Relaxed structures: Fm-3m Li2O(111) on P63mc BeO(0001)A

3 cells of Li2O(111) on 4 of BeO(0001)A, with [11-2] along [11-20]; the film is strained by −3.8% and −3.8% in the plane and +2.0% along its normal. The learned potential PET-MAD placed the film on the substrate, for up to three pairs of terminations. DFT then relaxed up to 6 Å on each side of the interface, with the rest of the substrate held and the rest of the film rigid, and the same atoms of each slab alone.

The interface (36 Be, 42 Li and 57 O atoms), relaxed in r2SCAN+rVV10:
135
Lattice="5.3774 0 0 -2.6887 4.657 0 0 0 50.4" pbc="T T F"
Be -1.344 2.332 6.544
O 4.033 0.873 7.109
O -0.081 3.062 7.11
O 2.77 3.061 7.109
O 1.344 0.78 7.266
Be 1.344 3.884 7.5
Be 0.093 1.503 7.763
Be 2.596 1.503 7.76
Be -1.345 3.991 7.76
O 1.343 3.883 9.249
O -0.001 1.554 9.375
O 2.688 1.554 9.373
O -1.346 3.882 9.373
Be 1.344 0.777 9.907
Be 4.032 0.769 9.872
Be 0.007 3.111 9.872
Be 2.68 3.111 9.872
O 1.344 0.776 11.523
O 4.033 0.776 11.523
O 0 3.105 11.523
O 2.689 3.105 11.523
Be 0 1.552 12.056
Be 2.689 1.552 12.056
Be -1.344 3.881 12.056
Be 1.344 3.881 12.056
O 0 1.552 13.706
O 2.689 1.552 13.706
O -1.344 3.881 13.706
O 1.344 3.881 13.706
Be 1.344 0.776 14.239
Be 4.033 0.776 14.239
Be 0 3.105 14.239
Be 2.689 3.105 14.239
O 1.344 0.776 15.889
O 4.033 0.776 15.889
O 0 3.105 15.889
O 2.689 3.105 15.889
Be 0 1.552 16.422
Be 2.689 1.552 16.422
Be -1.344 3.881 16.422
Be 1.344 3.881 16.422
O 0 1.552 18.072
O 2.689 1.552 18.072
O -1.344 3.881 18.072
O 1.344 3.881 18.072
Be 1.344 0.776 18.605
Be 4.033 0.776 18.605
Be 0 3.105 18.605
Be 2.689 3.105 18.605
O 1.344 0.776 20.255
O 4.033 0.776 20.255
O 0 3.105 20.255
O 2.689 3.105 20.255
Be 0 1.552 20.788
Be 2.689 1.552 20.788
Be -1.344 3.881 20.788
Be 1.344 3.881 20.788
O 2.693 1.541 22.428
O 0.021 1.561 22.447
O -1.354 3.887 22.419
O 1.334 3.876 22.42
Be 1.359 0.753 22.922
Be 4.055 0.742 22.953
Be 2.67 3.126 22.999
Be -0.017 3.162 23.038
O 1.374 0.781 24.641
O 4.093 0.808 24.553
O 2.689 3.048 24.583
Be 0.023 1.593 24.741
O -0.126 3.106 24.663
Be 2.774 1.544 24.775
Be -1.492 3.846 25.248
Li 1.322 3.848 25.738
Li 1.709 0.897 26.717
Li -0.918 2.279 26.731
O -1.74 3.912 26.893
O 3.444 0.882 27.277
O 0.783 2.305 27.309
Li -0.148 0.627 27.805
Li 2.558 2.533 27.79
Li 0.051 3.925 27.847
Li 3.485 0.872 29.2
Li 0.809 2.309 29.201
Li -1.813 3.914 29.316
O -0.067 0.78 29.892
O 2.626 2.397 29.901
O -0.067 3.919 29.898
Li 1.739 0.831 30.583
Li -0.947 2.346 30.582
Li 1.705 3.918 30.557
Li -0.064 0.813 31.912
Li 2.625 2.365 31.912
Li -0.064 3.918 31.912
O 1.729 0.812 32.587
O -0.959 2.365 32.587
O 1.729 3.917 32.587
Li 3.521 0.813 33.266
Li 0.832 2.365 33.266
Li -1.856 3.917 33.266
Li 1.729 0.813 34.6
Li -0.96 2.365 34.6
Li 1.729 3.918 34.6
O 3.522 0.812 35.276
O 0.833 2.365 35.276
O -1.855 3.917 35.276
Li -0.064 0.813 35.955
Li 2.625 2.365 35.955
Li -0.064 3.917 35.955
Li 3.521 0.813 37.289
Li 0.833 2.365 37.289
Li -1.856 3.918 37.289
O -0.063 0.812 37.965
O 2.626 2.365 37.965
O -0.063 3.917 37.965
Li 1.728 0.813 38.644
Li -0.96 2.365 38.644
Li 1.728 3.917 38.644
Li -0.063 0.812 39.958
Li 2.625 2.364 39.958
Li -0.063 3.917 39.958
O 1.732 0.812 40.619
O -0.956 2.364 40.619
O 1.732 3.916 40.619
Li 3.521 0.811 41.298
Li 0.832 2.364 41.298
Li -1.856 3.916 41.298
Li 1.731 0.813 42.624
Li -0.958 2.365 42.624
Li 1.731 3.918 42.624
O 3.523 0.813 43.299
O 0.835 2.365 43.299
O -1.854 3.918 43.299
Li -0.064 0.812 43.957
Li 2.625 2.364 43.957
Li -0.064 3.917 43.957

The strained slab of Fm-3m Li2O(111) alone (42 Li and 21 O atoms), relaxed in r2SCAN+rVV10:
63
Lattice="5.3774 0 0 -2.6887 4.657 0 0 0 30.72" pbc="T T F"
Li 1.768 0.818 6.647
Li -0.921 2.37 6.647
Li 1.767 3.923 6.647
O 3.56 0.818 7.304
O 0.871 2.37 7.304
O -1.817 3.923 7.304
Li -0.025 0.818 7.984
Li 2.664 2.371 7.984
Li -0.025 3.923 7.984
Li 3.56 0.819 9.317
Li 0.871 2.371 9.318
Li -1.817 3.923 9.318
O -0.025 0.819 9.993
O 2.664 2.371 9.993
O -0.025 3.924 9.993
Li 1.767 0.819 10.67
Li -0.921 2.371 10.67
Li 1.767 3.924 10.669
Li -0.025 0.82 11.995
Li 2.663 2.372 11.995
Li -0.025 3.925 11.995
O 1.768 0.819 12.67
O -0.921 2.372 12.67
O 1.768 3.924 12.67
Li 3.559 0.82 13.349
Li 0.871 2.372 13.349
Li -1.818 3.924 13.349
Li 1.767 0.82 14.683
Li -0.922 2.372 14.683
Li 1.767 3.925 14.683
O 3.56 0.819 15.359
O 0.871 2.372 15.359
O -1.817 3.924 15.359
Li -0.026 0.82 16.038
Li 2.663 2.372 16.038
Li -0.026 3.924 16.038
Li 3.559 0.82 17.372
Li 0.871 2.372 17.372
Li -1.818 3.925 17.372
O -0.025 0.819 18.048
O 2.664 2.372 18.048
O -0.025 3.924 18.048
Li 1.767 0.82 18.726
Li -0.922 2.372 18.726
Li 1.767 3.924 18.726
Li -0.025 0.819 20.041
Li 2.664 2.371 20.041
Li -0.025 3.924 20.041
O 1.771 0.819 20.702
O -0.918 2.371 20.702
O 1.771 3.923 20.702
Li 3.559 0.818 21.381
Li 0.871 2.371 21.381
Li -1.818 3.923 21.381
Li 1.769 0.82 22.707
Li -0.92 2.372 22.707
Li 1.769 3.925 22.707
O 3.562 0.82 23.382
O 0.873 2.372 23.382
O -1.816 3.925 23.382
Li -0.026 0.819 24.04
Li 2.663 2.371 24.04
Li -0.026 3.924 24.04

The interface (36 Be, 42 Li and 57 O atoms), relaxed in r2SCAN+rVV10:
135
Lattice="5.3774 0 0 -2.6887 4.657 0 0 0 51.84" pbc="T T F"
O 1.344 0.777 6.589
O -0.002 3.108 6.59
O 2.69 3.108 6.589
Be -1.345 3.884 6.993
Be 0.241 1.694 7.109
Be 2.448 1.693 7.107
Be 1.344 3.609 7.105
O -0.014 1.545 8.686
O 2.703 1.545 8.685
O -1.345 3.882 8.735
O 1.344 3.898 8.684
Be 1.344 0.745 9.243
Be 4.033 0.777 9.24
Be -0.028 3.122 9.243
Be 2.716 3.122 9.243
O 1.344 0.776 10.877
O 4.033 0.776 10.877
O 0 3.105 10.877
O 2.689 3.105 10.877
Be 0 1.552 11.411
Be 2.689 1.552 11.411
Be -1.344 3.881 11.411
Be 1.344 3.881 11.411
O 0 1.552 13.061
O 2.689 1.552 13.061
O -1.344 3.881 13.061
O 1.344 3.881 13.061
Be 1.344 0.776 13.594
Be 4.033 0.776 13.594
Be 0 3.105 13.594
Be 2.689 3.105 13.594
O 1.344 0.776 15.244
O 4.033 0.776 15.244
O 0 3.105 15.244
O 2.689 3.105 15.244
Be 0 1.552 15.777
Be 2.689 1.552 15.777
Be -1.344 3.881 15.777
Be 1.344 3.881 15.777
O 0 1.552 17.427
O 2.689 1.552 17.427
O -1.344 3.881 17.427
O 1.344 3.881 17.427
Be 1.344 0.776 17.96
Be 4.033 0.776 17.96
Be 0 3.105 17.96
Be 2.689 3.105 17.96
O 1.344 0.776 19.61
O 4.033 0.776 19.61
O 0 3.105 19.61
O 2.689 3.105 19.61
Be 0 1.552 20.143
Be 2.689 1.552 20.143
Be -1.344 3.881 20.143
Be 1.344 3.881 20.143
O -0.017 1.543 21.803
O 2.704 1.543 21.803
O -1.345 3.881 21.764
O 1.343 3.899 21.803
Be 1.344 0.792 22.291
Be 0.013 3.096 22.291
Be 2.674 3.097 22.291
Be 4.032 0.776 22.458
O 1.343 0.737 23.9
O -0.036 3.123 23.9
O 2.72 3.125 23.9
Be -1.346 3.881 24.083
O 4.031 0.776 24.377
Be 0.187 1.659 24.676
Be 2.499 1.663 24.676
Be 1.341 3.663 24.676
O 1.342 2.328 25.657
Li 1.321 2.331 27.604
Li 4.005 0.779 27.826
Li -1.373 3.883 27.845
O 0.411 0.762 28.445
O 3.128 2.33 28.448
O 0.411 3.898 28.444
Li 2.193 0.815 29.111
Li -0.433 2.327 29.11
Li 2.188 3.846 29.111
Li 0.412 0.764 30.461
Li 3.124 2.331 30.461
Li 0.411 3.896 30.461
O 2.21 0.781 31.142
O -0.473 2.33 31.143
O 2.209 3.879 31.142
Li 4.004 0.777 31.82
Li 1.315 2.33 31.812
Li -1.373 3.882 31.82
Li 2.211 0.778 33.156
Li -0.477 2.33 33.156
Li 2.211 3.883 33.156
O 4.005 0.777 33.832
O 1.316 2.329 33.832
O -1.373 3.882 33.832
Li 0.419 0.777 34.51
Li 3.107 2.33 34.51
Li 0.419 3.882 34.51
Li 4.004 0.778 35.845
Li 1.315 2.33 35.845
Li -1.374 3.883 35.845
O 0.42 0.777 36.52
O 3.108 2.329 36.52
O 0.42 3.882 36.52
Li 2.211 0.777 37.199
Li -0.478 2.33 37.199
Li 2.211 3.882 37.199
Li 0.419 0.778 38.533
Li 3.108 2.33 38.533
Li 0.419 3.883 38.533
O 2.212 0.777 39.209
O -0.477 2.329 39.209
O 2.212 3.882 39.209
Li 4.004 0.777 39.888
Li 1.315 2.33 39.888
Li -1.374 3.882 39.888
Li 2.212 0.777 41.203
Li -0.477 2.329 41.203
Li 2.212 3.881 41.203
O 4.008 0.776 41.863
O 1.319 2.329 41.863
O -1.37 3.881 41.863
Li 0.419 0.776 42.542
Li 3.107 2.328 42.542
Li 0.419 3.881 42.542
Li 4.006 0.778 43.868
Li 1.317 2.33 43.868
Li -1.372 3.882 43.868
O 0.421 0.778 44.543
O 3.11 2.33 44.543
O 0.421 3.882 44.543
Li 2.211 0.777 45.202
Li -0.478 2.329 45.202
Li 2.211 3.881 45.202
